Relaxed structures from a DFT study of one Cl2 molecule in amorphous SiO2 of low density

They can include metastable forms, forms that only their symmetry keeps from distorting, and reference structures, such as a clean host or a free molecule. Many lattices were held, and may come from another functional. Learned potentials proposed many of the starting structures, and made any amorphous part.

A cell of the film with one added Cl2 (2 Cl, 72 O and 36 Si atoms), relaxed in r2SCAN+rVV10:
110
Lattice="12.4494 0.5335 -0.5064 0.535 12.3085 0.1234 -0.499 0.114 12.1183" pbc="T T T"
O 5.028 5.557 -0.114
O 7.39 6.506 -0.084
O 11.623 1.931 0.021
Si 7.787 3.3 0.095
Si 4.274 9.166 0.112
Si 11.586 10.511 0.084
Si 10.779 3.23 0.471
O 9.211 2.827 0.723
O 11.185 6.377 0.697
Si 6.343 5.658 0.835
O 2.916 9.677 0.822
O 10.363 10.076 1.044
O 6.962 4.198 1.165
Si 2.06 6.27 1.311
O 1.228 7.662 1.277
O 5.175 8.56 1.313
O 0.441 10.133 1.542
O 11.478 3.985 1.739
Si 1.695 9.15 1.731
Si 12.002 5.53 1.836
O 1.146 5.128 2.003
O 3.434 6.596 2.116
O 6.028 6.342 2.27
Si 4.82 7.406 2.406
Si 10.291 9.868 2.645
O 11.259 8.657 3.103
O 8.742 9.588 3.064
O 11.735 6.113 3.319
O 2.145 9.081 3.271
O 10.79 11.206 3.439
O 4.633 8.127 3.83
O 3.968 10.667 4.137
O 6.642 10.904 4.084
Si 11.686 7.507 4.151
Si 3.422 9.138 4.252
Si 7.963 10.028 4.415
O 9.525 0.932 4.847
Si 5.269 11.24 4.89
Si 10.392 11.662 4.943
O 4.701 0.526 5.073
O 0.684 7.258 5.314
O 10.575 7.444 5.327
O 7.508 8.761 5.294
O 9.018 10.877 5.331
O 7.036 1.653 5.597
Cl 0.138 3.393 5.715
O 2.928 8.652 5.695
O 9.042 3.326 5.806
Si 8.626 1.764 5.891
O 11.567 11.299 5.986
Si 5.613 1.225 6.23
O 5.225 10.453 6.314
Si 1.71 7.879 6.41
Cl 0.232 1.758 6.846
O 4.839 2.497 6.848
O 7.546 5.268 6.849
Si 10.206 7.043 6.849
Si 7.451 8.477 6.884
Si 8.883 4.397 7.004
O 10.105 5.435 6.989
O 6.214 7.454 7.144
Si 12.483 10.805 7.204
O 2.319 6.662 7.292
O 8.859 7.8 7.31
O 0.956 9.023 7.269
O 8.923 1.208 7.398
O 6.416 12.411 7.511
O 5.19 5 7.719
Si 5.98 10.852 7.689
Si 6.441 5.987 7.78
O 7.231 9.822 7.78
O 2.923 4.025 7.943
O 11.381 7.463 7.852
Si 4.486 3.577 8.002
O 0.946 11.504 8.309
O 8.765 3.597 8.408
Si 2.39 5.49 8.416
O 11.599 10.28 8.473
Si 8.672 2.019 8.787
O 4.992 10.722 8.949
O 0.893 5.279 8.978
O 7.213 1.617 9.347
O 6.845 6.266 9.321
O 4.941 2.947 9.434
Si -0.1 6.409 9.536
O 3.341 5.972 9.642
Si 12.389 9.698 9.779
O 9.819 1.731 9.857
Si 1.382 11.675 9.886
O 0.673 7.757 9.999
O 2.942 12.079 9.998
Si 5.84 1.812 10.189
Si 4.466 11.548 10.239
O 11.615 6.367 10.313
O 4.94 0.479 10.351
O -0.114 0.419 10.539
O 9.073 6.583 10.647
O 1.133 10.226 10.588
Si 7.582 5.977 10.709
Si 10.929 1.106 10.832
O 7.575 4.365 10.926
O 11.358 9.545 11.018
Si 3.35 6.423 11.179
O 3.511 8.04 11.218
O 10.339 4.378 11.345
Si 10.424 5.989 11.287
O 4.476 10.527 11.494
O 10.832 12.022 11.46
O 6.322 2.228 11.688
O 1.975 5.959 11.922

A cell of the film with one added Cl2 (2 Cl, 72 O and 36 Si atoms), relaxed in r2SCAN+rVV10:
110
Lattice="12.4494 0.5335 -0.5064 0.535 12.3085 0.1234 -0.499 0.114 12.1183" pbc="T T T"
O 7.43 6.516 -0.145
O 11.563 1.865 0.017
Si 7.765 3.309 0.042
Si 4.247 9.186 0.039
Si 11.522 10.47 0.033
Si 10.758 3.198 0.439
O 11.235 6.342 0.593
O 9.179 2.836 0.694
Si 6.352 5.693 0.763
O 2.897 9.715 0.752
O 10.33 9.995 1.006
O 6.939 4.219 1.099
O 1.238 7.665 1.202
O 5.153 8.582 1.238
Si 2.066 6.27 1.256
O 0.402 10.127 1.452
Si 1.674 9.167 1.645
O 11.482 3.97 1.685
Si 12.015 5.516 1.773
O 1.164 5.124 1.959
O 3.438 6.602 2.059
O 6.034 6.383 2.196
Si 4.813 7.433 2.339
Si 10.276 9.836 2.609
O 8.73 9.55 3.029
O 11.277 8.658 3.07
O 11.726 6.113 3.244
O 2.125 9.12 3.185
O 10.757 11.192 3.385
O 4.611 8.165 3.757
O 3.971 10.719 4.022
O 6.644 10.935 4.006
Si 11.71 7.493 4.098
Si 3.408 9.197 4.156
Si 7.939 10.027 4.357
O 9.527 0.91 4.819
Si 5.265 11.276 4.801
Si 10.376 11.636 4.898
O 4.707 0.56 4.997
O 0.718 7.237 5.248
O 7.435 8.771 5.222
O 10.606 7.448 5.282
O 8.997 10.857 5.286
O 7.043 1.666 5.549
O 2.897 8.765 5.608
O 9.071 3.311 5.767
Si 8.63 1.754 5.854
O 11.553 11.262 5.933
Si 5.615 1.238 6.17
O 5.198 10.483 6.221
Si 1.736 7.912 6.324
O 4.843 2.506 6.797
O 7.559 5.253 6.798
Si 10.178 7.054 6.788
Si 7.399 8.476 6.809
O 10.116 5.44 6.914
Si 8.902 4.392 6.956
O 6.184 7.432 7.076
O 2.454 6.729 7.17
O 8.811 7.796 7.205
O 0.931 8.986 7.226
Si 12.465 10.777 7.161
O 8.917 1.205 7.366
O 6.408 12.412 7.441
Si 5.939 10.863 7.61
O 5.218 4.993 7.699
Si 6.46 5.983 7.731
O 7.171 9.812 7.716
O 2.936 4.079 7.83
Si 4.48 3.586 7.945
O 11.279 7.503 7.856
Si 2.426 5.556 8.291
O 0.915 11.473 8.273
O 8.798 3.599 8.366
O 11.575 10.255 8.427
Cl 0.401 2.454 8.742
O 0.884 5.392 8.723
Si 8.658 2.023 8.751
Si 12.321 6.931 8.934
O 4.932 10.754 8.858
O 7.177 1.653 9.278
O 6.883 6.288 9.261
O 4.889 2.951 9.387
O 3.316 5.989 9.575
Si 12.364 9.663 9.727
O 9.781 1.707 9.837
Si 1.342 11.619 9.852
O 0.636 7.715 9.974
O 2.891 12.076 9.969
Si 5.807 1.824 10.133
O 11.658 6.214 10.191
Si 4.426 11.562 10.169
O 4.909 0.487 10.283
Cl 1.253 2.944 10.462
O 1.152 10.142 10.512
O -0.2 0.243 10.59
Si 7.614 5.975 10.648
O 9.119 6.544 10.568
Si 10.844 1.033 10.835
O 7.57 4.364 10.867
O 11.319 9.528 10.956
Si 3.338 6.438 11.112
Si 10.464 5.92 11.195
O 3.469 8.057 11.155
O 10.334 4.315 11.292
O 4.468 10.53 11.415
O 10.671 11.985 11.459
O 6.297 2.238 11.631
O 4.547 5.718 11.92
O 1.984 5.939 11.873

A cell of the film with one added Cl2 (2 Cl, 72 O and 36 Si atoms), relaxed in r2SCAN+rVV10:
110
Lattice="12.5069 0.0057 0.1266 0.0006 11.9632 -0.1631 0.1262 -0.1593 12.4645" pbc="T T T"
O 10.316 1.183 0.109
Si 12.256 10.347 0.185
O 6.234 5.524 0.269
O 3.649 3.17 0.637
Si 6.976 1.166 0.684
Si 3.829 1.568 0.728
Si 7.485 6.396 0.806
O 0.587 11.525 0.81
O 5.392 1.217 1.111
Si 2.48 7.078 1.13
O 3.262 5.659 1.153
Si 12.103 5.752 1.193
O 0.893 6.712 1.206
O 11.252 9.568 1.191
O 8.532 5.431 1.574
Si 9.771 1.114 1.654
O 2.815 0.934 1.796
O 8.152 1.332 1.785
O 10.865 6.553 1.857
O 7.047 7.564 1.854
O 12.252 4.345 1.996
Si 1.597 11.916 2.025
O 10.146 11.676 2.218
O 2.96 8.017 2.339
O 10.518 2.313 2.407
Si 10.288 10.069 2.401
O 8.8 9.427 2.458
O 2.234 10.551 2.59
Si 9.621 5.912 2.688
Si 11.268 3.58 3.039
Si 7.921 8.202 3.069
O 0.74 0.733 3.307
Si 2.409 9.147 3.354
O 10.153 4.653 3.544
Cl 4.868 5.384 3.491
O 8.952 7.054 3.61
O 11.044 9.597 3.741
O 0.982 8.614 3.871
O 12.184 3.071 4.247
O 6.942 8.612 4.279
Si 0.326 1.66 4.552
O 3.414 9.355 4.587
Si 12.16 9.075 4.769
Cl 5.958 5.413 5.155
O 11.733 0.876 5.544
O 1.596 2.01 5.48
O 11.661 7.805 5.631
O 12.509 10.33 5.753
O 9.97 10.994 5.821
Si 6.799 8.934 5.859
O 7.413 10.421 6.082
Si 3.737 9.497 6.158
Si 11.46 11.489 6.194
O 5.262 8.982 6.342
O 3.491 11.03 6.641
O 7.684 7.892 6.767
Si 8.754 10.841 6.859
Si 1.756 2.432 7.03
O 2.744 8.586 7.033
O 1.863 4.023 7.21
Si 11.72 7.26 7.156
O 12.303 5.743 7.263
O 3.042 1.595 7.556
O 10.199 7.285 7.687
O 8.58 0.285 7.775
O 11.544 11.763 7.789
O 0.465 1.996 7.918
Si 8.827 8.097 7.926
O 0.252 8.184 7.899
O 9.141 9.689 7.943
Si 3.006 0.031 8.006
Si 1.049 5.162 8.011
O 2.107 6.37 8.231
Si 1.85 7.973 8.212
O 1.512 11.675 8.414
Si 0.149 0.605 8.685
O 3.999 11.791 9.071
Si 8.389 0.462 9.356
O 8.295 7.623 9.361
O 0.503 4.6 9.45
O 7.919 1.99 9.56
O 2.295 8.627 9.642
O 7.296 11.325 9.673
O 9.695 0.16 10.219
O 12.136 0.937 10.315
O 5.47 1.641 10.395
O 6.621 4.096 10.383
O 6.118 6.705 10.487
Si 4.534 0.334 10.638
Si 6.816 2.517 10.603
O 0.979 6.755 10.744
Si 7.454 7.617 10.718
Si 0.694 5.183 10.946
Si 1.806 8.086 11.095
Si 6.8 10.686 11.078
O 5.222 10.987 11.136
Si 10.934 0.282 11.215
O 4.296 4.856 11.218
Si 5.846 5.269 11.187
O 7.086 9.121 11.159
O 11.464 10.788 11.472
O 1.86 4.361 11.733
O 3.467 0.808 11.753
O 0.902 9.17 11.843
O 8.273 6.933 11.946
O 7.331 2.23 12.109
O 11.943 5.178 12.102
O 2.944 7.66 12.175
O 7.452 11.519 12.31
Si 3.323 4.393 12.423

A cell of the film with one added Cl2 (2 Cl, 72 O and 36 Si atoms), relaxed in r2SCAN+rVV10:
110
Lattice="12.5069 0.0057 0.1266 0.0006 11.9632 -0.1631 0.1262 -0.1593 12.4645" pbc="T T T"
O 10.313 1.179 0.101
Si 12.259 10.35 0.189
O 6.266 5.511 0.251
O 3.672 3.181 0.621
Si 6.982 1.169 0.68
Si 3.838 1.58 0.721
Si 7.508 6.39 0.793
O 0.585 11.537 0.81
O 5.399 1.22 1.11
O 3.295 5.679 1.126
Si 2.508 7.086 1.124
Si 12.131 5.761 1.205
O 0.918 6.723 1.203
O 11.26 9.567 1.198
Si 9.776 1.112 1.647
O 8.564 5.432 1.557
O 2.814 0.959 1.788
O 8.159 1.341 1.781
O 10.893 6.56 1.874
O 7.05 7.537 1.857
O 12.281 4.356 2.018
Si 1.606 11.928 2.015
O 10.139 11.671 2.215
O 2.985 8.032 2.331
O 10.54 2.307 2.395
Si 10.286 10.063 2.401
O 8.798 9.414 2.454
O 2.259 10.565 2.563
Si 9.641 5.91 2.683
Si 11.28 3.574 3.035
Si 7.925 8.186 3.067
O 0.755 0.733 3.311
Si 2.421 9.163 3.335
O 10.161 4.644 3.536
O 8.957 7.04 3.609
O 11.031 9.588 3.746
O 0.984 8.641 3.835
O 12.193 3.068 4.249
Cl 2.039 5.194 4.195
O 6.942 8.581 4.281
Si 0.339 1.657 4.557
O 3.408 9.382 4.58
Si 12.167 9.071 4.755
Cl 3.786 5.846 4.87
O 11.744 0.872 5.543
O 1.604 2.012 5.491
O 11.691 7.786 5.61
O 12.505 10.32 5.749
O 9.968 11.005 5.807
Si 6.799 8.933 5.855
O 7.413 10.42 6.064
Si 3.733 9.498 6.151
Si 11.461 11.485 6.188
O 5.258 8.971 6.327
O 3.503 11.03 6.645
O 7.677 7.893 6.769
Si 8.754 10.842 6.845
Si 1.761 2.426 7.045
O 2.738 8.591 7.027
Si 11.729 7.25 7.139
O 1.875 4.012 7.244
O 12.307 5.731 7.261
O 3.045 1.587 7.569
O 10.201 7.283 7.654
O 8.574 0.281 7.766
O 11.543 11.754 7.785
O 0.464 1.985 7.921
Si 8.834 8.096 7.914
O 0.249 8.178 7.89
O 9.147 9.688 7.924
Si 3.009 0.022 8.012
Si 1.051 5.161 8.019
O 2.107 6.372 8.231
Si 1.847 7.975 8.207
O 1.511 11.662 8.409
Si 0.149 0.592 8.682
O 3.997 11.777 9.079
Si 8.392 0.455 9.349
O 8.323 7.631 9.359
O 0.497 4.609 9.459
O 7.93 1.984 9.555
O 2.291 8.632 9.635
O 7.297 11.322 9.668
O 9.698 0.146 10.21
O 12.139 0.922 10.313
O 5.478 1.635 10.384
O 6.634 4.091 10.364
O 6.145 6.704 10.477
Si 4.541 0.331 10.639
Si 6.823 2.513 10.593
Si 7.475 7.622 10.713
O 0.983 6.763 10.751
Si 0.704 5.189 10.953
Si 1.812 8.095 11.093
Si 6.807 10.687 11.078
O 5.23 10.987 11.141
Si 10.932 0.272 11.211
O 4.315 4.861 11.198
Si 5.866 5.266 11.171
O 7.098 9.122 11.156
O 11.457 10.78 11.478
O 1.879 4.366 11.725
O 3.475 0.812 11.751
O 0.909 9.18 11.842
O 8.295 6.944 11.944
O 7.333 2.231 12.102
O 11.961 5.176 12.119
O 2.957 7.68 12.168
O 7.461 11.522 12.307
Si 3.345 4.408 12.412

A cell of the film with one added Cl2 (2 Cl, 72 O and 36 Si atoms), relaxed in r2SCAN+rVV10:
110
Lattice="12.5069 0.0057 0.1266 0.0006 11.9632 -0.1631 0.1262 -0.1593 12.4645" pbc="T T T"
O 10.326 1.182 0.104
Si 12.247 10.338 0.171
O 6.236 5.524 0.277
O 3.65 3.158 0.623
Si 6.984 1.168 0.672
Si 3.833 1.558 0.71
Si 7.491 6.392 0.81
O 0.585 11.513 0.796
O 5.398 1.214 1.095
O 3.254 5.651 1.132
Si 2.49 7.071 1.126
Si 12.114 5.755 1.183
O 0.898 6.72 1.197
O 11.238 9.566 1.177
Si 9.776 1.115 1.647
O 8.541 5.427 1.574
O 2.82 0.916 1.776
O 8.157 1.338 1.776
O 10.873 6.551 1.849
O 7.049 7.548 1.871
O 12.264 4.346 1.985
Si 1.601 11.9 2.007
O 10.141 11.675 2.214
O 2.976 7.995 2.348
O 10.528 2.312 2.399
Si 10.288 10.069 2.397
O 8.802 9.421 2.471
O 2.237 10.532 2.566
Si 9.634 5.906 2.683
Si 11.284 3.577 3.028
Si 7.929 8.19 3.079
O 0.75 0.714 3.297
Si 2.417 9.137 3.344
O 10.171 4.649 3.539
O 8.963 7.043 3.614
O 11.059 9.605 3.731
O 0.989 8.604 3.864
O 12.204 3.06 4.231
O 6.947 8.585 4.293
Si 0.335 1.645 4.539
O 3.416 9.362 4.58
Si 12.171 9.077 4.76
O 11.739 0.869 5.535
O 1.605 1.991 5.471
O 11.66 7.814 5.625
O 12.529 10.329 5.743
O 9.988 10.975 5.829
Si 6.801 8.943 5.864
O 7.428 10.424 6.073
Si 3.736 9.511 6.151
Si 11.477 11.483 6.191
O 5.263 9 6.34
O 3.495 11.049 6.622
O 7.673 7.895 6.783
Si 8.766 10.842 6.861
Si 1.755 2.437 7.016
O 2.744 8.605 7.032
Cl 6.256 5.381 7.133
O 1.843 4.028 7.18
Si 11.72 7.27 7.15
O 12.297 5.751 7.253
Cl 5.226 3.692 7.366
O 3.053 1.614 7.55
O 10.199 7.296 7.682
O 8.595 0.292 7.762
O 11.565 11.756 7.787
O 0.473 1.994 7.911
Si 8.827 8.098 7.937
O 0.254 8.19 7.894
Si 3.022 0.045 7.995
Si 1.045 5.168 7.995
O 9.131 9.691 7.954
O 2.107 6.374 8.209
Si 1.852 7.978 8.206
O 1.534 11.686 8.414
Si 0.164 0.605 8.683
O 4.031 11.805 9.046
Si 8.399 0.48 9.342
O 0.504 4.601 9.434
O 8.301 7.609 9.368
O 7.924 2.006 9.541
O 2.301 8.625 9.637
O 7.311 11.34 9.662
O 9.707 0.186 10.205
O 12.154 0.934 10.314
O 5.477 1.655 10.388
O 6.646 4.113 10.396
O 6.115 6.719 10.507
Si 4.551 0.341 10.622
Si 6.826 2.531 10.591
O 1.011 6.74 10.737
Si 7.459 7.619 10.725
Si 0.706 5.171 10.934
Si 1.815 8.082 11.092
O 7.107 9.131 11.148
Si 6.817 10.694 11.065
O 5.238 10.992 11.117
Si 10.942 0.286 11.207
O 4.303 4.849 11.21
Si 5.849 5.274 11.193
O 11.458 10.785 11.458
O 3.474 0.8 11.733
O 1.865 4.332 11.711
O 0.885 9.155 11.825
O 8.277 6.939 11.957
O 7.344 2.228 12.095
O 11.955 5.179 12.091
O 2.951 7.68 12.181
O 7.465 11.521 12.301
Si 3.324 4.383 12.412

A cell of the film with one added Cl2 (2 Cl, 72 O and 36 Si atoms), relaxed in r2SCAN+rVV10:
110
Lattice="12.5069 0.0057 0.1266 0.0006 11.9632 -0.1631 0.1262 -0.1593 12.4645" pbc="T T T"
O 10.287 1.161 0.09
O 6.264 5.502 0.246
Si 12.261 10.339 0.19
O 3.671 3.17 0.618
Si 6.958 1.169 0.699
Si 3.822 1.568 0.732
Si 7.507 6.379 0.79
O 0.584 11.523 0.815
O 5.376 1.198 1.135
O 3.276 5.659 1.132
Si 2.504 7.076 1.13
Si 12.126 5.759 1.171
O 0.913 6.716 1.194
O 11.249 9.564 1.193
Si 9.762 1.105 1.641
O 8.562 5.418 1.552
O 2.794 0.962 1.804
O 8.146 1.329 1.79
O 10.889 6.557 1.841
O 7.048 7.524 1.855
O 12.267 4.341 1.958
Si 1.602 11.909 2.023
O 10.131 11.668 2.211
O 10.53 2.304 2.378
O 2.969 7.997 2.362
O 8.786 9.412 2.443
Si 10.275 10.061 2.396
O 2.27 10.544 2.55
Si 9.646 5.911 2.662
Si 11.295 3.567 3
Si 7.923 8.18 3.063
O 0.747 0.69 3.331
Si 2.412 9.153 3.345
O 10.184 4.647 3.516
O 8.97 7.04 3.593
O 11.014 9.589 3.744
O 0.969 8.652 3.851
O 12.222 3.067 4.203
O 6.944 8.571 4.28
Si 0.34 1.658 4.547
O 3.401 9.373 4.588
Si 12.149 9.093 4.764
O 11.726 0.914 5.544
O 1.605 2.011 5.482
O 11.671 7.82 5.633
O 12.483 10.357 5.74
O 9.946 11.055 5.788
Si 6.798 8.936 5.852
Cl 8.99 4.562 6.02
O 7.407 10.429 6.044
Si 3.734 9.514 6.157
Si 11.439 11.522 6.179
O 5.259 8.991 6.328
O 3.492 11.046 6.642
O 7.679 7.908 6.773
Si 8.739 10.863 6.829
Si 1.755 2.441 7.032
O 2.744 8.605 7.037
O 1.866 4.032 7.197
Si 11.724 7.274 7.158
O 12.309 5.756 7.254
O 3.036 1.604 7.57
O 10.206 7.306 7.695
O 8.537 0.286 7.776
Cl 8.045 4.599 7.771
O 11.522 11.786 7.775
O 0.459 2.01 7.918
Si 8.832 8.117 7.919
O 0.257 8.194 7.906
O 9.156 9.708 7.896
Si 2.993 0.037 8.01
Si 1.055 5.175 7.998
O 2.115 6.382 8.22
Si 1.854 7.986 8.216
O 1.491 11.681 8.4
Si 0.131 0.617 8.674
O 3.974 11.784 9.083
Si 8.378 0.414 9.367
O 0.514 4.609 9.437
O 8.312 7.698 9.375
O 7.934 1.939 9.627
O 2.306 8.638 9.646
O 7.282 11.274 9.67
O 9.693 0.082 10.204
O 12.113 0.938 10.305
O 5.466 1.618 10.404
O 6.627 4.074 10.357
O 6.154 6.689 10.465
Si 4.519 0.319 10.648
Si 6.808 2.496 10.623
O 1.026 6.75 10.743
Si 7.467 7.627 10.724
Si 0.718 5.182 10.932
Si 1.831 8.092 11.102
Si 6.781 10.672 11.09
O 5.203 10.969 11.142
Si 10.924 0.257 11.203
O 4.312 4.857 11.201
Si 5.864 5.258 11.167
O 7.062 9.108 11.212
O 11.48 10.777 11.469
O 1.876 4.345 11.716
O 3.456 0.796 11.765
O 8.295 6.933 11.941
O 0.908 9.159 11.854
O 7.286 2.259 12.149
O 11.961 5.191 12.08
O 2.971 7.684 12.187
O 7.437 11.536 12.298
Si 3.338 4.394 12.41

A cell of the film with one added Cl2 (2 Cl, 72 O and 36 Si atoms), relaxed in r2SCAN+rVV10:
110
Lattice="12.5069 0.0057 0.1266 0.0006 11.9632 -0.1631 0.1262 -0.1593 12.4645" pbc="T T T"
O 10.246 1.184 0.116
O 6.21 5.516 0.248
Si 12.202 10.359 0.212
O 3.626 3.193 0.59
Si 6.914 1.174 0.688
Si 3.775 1.593 0.717
Si 7.452 6.394 0.795
O 0.529 11.544 0.833
O 5.33 1.222 1.119
O 3.226 5.68 1.145
Si 2.443 7.092 1.128
Si 12.068 5.762 1.227
O 0.855 6.725 1.223
O 11.206 9.576 1.223
O 8.506 5.439 1.566
Si 9.708 1.119 1.662
O 2.735 1.011 1.792
O 8.089 1.342 1.792
O 10.835 6.568 1.898
O 6.984 7.539 1.857
O 12.209 4.353 2.028
Si 1.554 -0.012 2.192
O 10.071 11.677 2.23
O 2.932 8.062 2.311
O 10.464 2.316 2.41
O 8.725 9.42 2.441
Si 10.213 10.069 2.412
O 2.254 10.607 2.569
Si 9.577 5.917 2.697
Si 11.213 3.58 3.054
Si 7.856 8.195 3.066
O 0.697 0.733 3.335
Si 2.365 9.188 3.319
O 10.095 4.653 3.554
O 8.887 7.051 3.616
O 0.899 8.697 3.768
O 10.927 9.58 3.77
O 12.115 3.063 4.27
O 6.877 8.602 4.279
Cl 3.63 4.737 4.488
Cl 1.951 5.787 4.512
Si 0.276 1.663 4.576
O 3.326 9.358 4.592
Si 12.1 9.075 4.743
O 1.542 2.03 5.503
O 11.695 0.867 5.569
O 11.693 7.755 5.584
O 12.433 10.307 5.758
O 9.904 11.014 5.821
Si 6.734 8.948 5.855
O 7.348 10.436 6.069
Si 3.664 9.497 6.159
Si 11.401 11.479 6.206
O 5.193 8.99 6.328
O 3.42 11.028 6.646
O 7.61 7.908 6.77
Si 8.687 10.856 6.854
O 2.686 8.579 7.041
Si 1.697 2.428 7.061
Si 11.677 7.251 7.128
O 1.807 4.012 7.272
O 12.235 5.729 7.277
O 2.981 1.585 7.581
O 10.142 7.312 7.611
O 8.514 0.295 7.777
O 11.485 11.741 7.803
O 0.4 1.98 7.934
Si 8.773 8.108 7.908
O 0.187 8.183 7.884
O 9.073 9.702 7.936
Si 2.944 0.02 8.023
Si 0.978 5.161 8.038
Si 1.781 7.975 8.217
O 2.034 6.371 8.254
O 1.451 11.661 8.432
Si 12.593 0.594 8.826
O 3.942 11.77 9.081
Si 8.333 0.461 9.361
O 8.286 7.623 9.357
O 0.416 4.614 9.477
O 7.871 1.989 9.575
O 2.214 8.64 9.644
O 7.235 11.328 9.672
O 9.636 0.146 10.224
O 12.074 0.923 10.329
O 5.418 1.623 10.395
O 6.556 4.089 10.367
O 6.103 6.71 10.472
Si 4.482 0.318 10.645
Si 6.755 2.514 10.605
Si 7.435 7.622 10.71
O 0.885 6.781 10.758
Si 0.627 5.203 10.967
Si 1.736 8.1 11.101
Si 6.752 10.686 11.08
O 5.172 10.971 11.143
Si 10.869 0.275 11.228
O 4.248 4.901 11.199
Si 5.806 5.278 11.17
O 7.064 9.125 11.153
O 11.398 10.786 11.502
O 1.815 4.391 11.729
O 3.416 0.796 11.758
O 8.247 6.944 11.948
O 0.855 9.192 11.867
O 7.262 2.242 12.117
O 11.891 5.183 12.139
O 2.886 7.663 12.159
O 7.396 11.53 12.31
Si 3.284 4.428 12.41

A cell of the film with one added Cl2 (2 Cl, 72 O and 36 Si atoms), relaxed in r2SCAN+rVV10:
110
Lattice="12.5069 0.0057 0.1266 0.0006 11.9632 -0.1631 0.1262 -0.1593 12.4645" pbc="T T T"
Si 3.307 4.453 0.138
O 2.963 8.217 0.139
O 6.335 5.45 0.212
Si 12.222 10.125 0.167
Si 6.843 1.025 0.718
Si 7.52 6.426 0.703
Si 3.841 1.592 0.871
O 0.584 11.234 0.868
O 3.672 3.19 1.082
O 3.449 5.758 1.087
Si 12.231 5.893 1.097
O 11.056 9.506 1.106
O 5.333 1.09 1.33
O 8.703 5.515 1.302
Si 2.642 7.126 1.332
O 1.063 6.707 1.372
Si 9.71 0.929 1.487
O 12.206 4.336 1.548
O 2.75 0.745 1.679
O 8.111 1.182 1.702
O 10.995 6.626 1.837
O 7.042 7.463 1.861
O 10.51 2.223 1.959
Si 1.641 11.668 2.029
O 10.107 11.605 2.237
Si 10.24 9.993 2.423
Si 9.722 5.868 2.514
O 2.348 10.315 2.533
Si 11.313 3.46 2.562
O 8.764 9.336 2.575
O 3.046 7.798 2.74
Si 7.916 8.05 3.1
O 10.19 4.474 3.174
O 0.915 0.417 3.443
O 12.413 2.851 3.542
O 8.982 6.883 3.54
Si 2.46 9.072 3.545
O 11.084 9.517 3.716
O 1.008 8.655 4.123
Si 0.366 1.64 4.34
O 6.905 8.384 4.312
Cl 12.501 5.46 4.823
O 3.424 9.477 4.755
Si 12.146 9.212 4.889
O 11.594 1.104 5.285
O 1.437 2.232 5.393
O 9.826 11.24 5.631
O 12.407 10.615 5.665
Cl 11.246 4.306 5.841
Si 6.801 8.888 5.846
O 7.387 10.401 5.896
O 11.629 8.134 5.976
Si 11.309 11.759 5.998
Si 3.816 9.674 6.299
O 5.295 9.012 6.429
Si 8.667 10.934 6.7
O 3.674 11.249 6.69
O 7.74 7.909 6.763
Si 1.645 2.661 6.939
O 1.823 4.257 7.12
O 2.791 8.929 7.28
O 2.939 1.796 7.413
Si 11.755 7.566 7.494
O 11.331 0.148 7.737
O 8.361 0.279 7.749
O 12.348 6.068 7.653
O 9.162 9.805 7.759
Si 2.884 0.245 7.897
O 0.389 2.237 7.894
O 10.225 7.476 8.016
Si 8.803 8.241 7.964
O 1.325 11.809 8.019
Si 1.197 5.388 8.097
O 0.33 8.47 8.209
O 2.237 6.621 8.26
Si 1.942 8.218 8.432
Si 12.524 0.783 8.625
O 3.545 0.121 9.336
Si 8.388 0.237 9.363
O 8.071 7.92 9.351
O 0.864 4.677 9.526
O 7.239 11.154 9.672
O 8.149 1.772 9.818
O 2.425 8.78 9.894
O 9.743 11.655 9.863
O 5.558 1.613 10.023
O 12.027 0.89 10.171
O 6.777 3.991 10.333
O 6.045 6.528 10.406
Si 4.445 0.56 10.551
Si 6.869 2.4 10.563
Si 7.206 7.652 10.662
O 1.932 6.548 10.948
Si 10.937 0.019 11.041
Si 1.089 5.185 11.032
Si 6.543 10.636 11.038
O 5.02 11.142 11.003
Si 5.91 5.09 11.159
O 6.555 9.043 11.151
O 4.422 4.493 11.322
Si 2.069 8.1 11.332
O 11.702 10.644 11.324
O 3.635 1.241 11.759
O 1.952 4.145 11.94
O 12.233 5.606 11.94
O 8.149 7.095 11.861
O 0.727 8.754 11.931
O 7.016 2.109 12.144
O 7.238 11.384 12.301
O 10.269 0.641 12.383
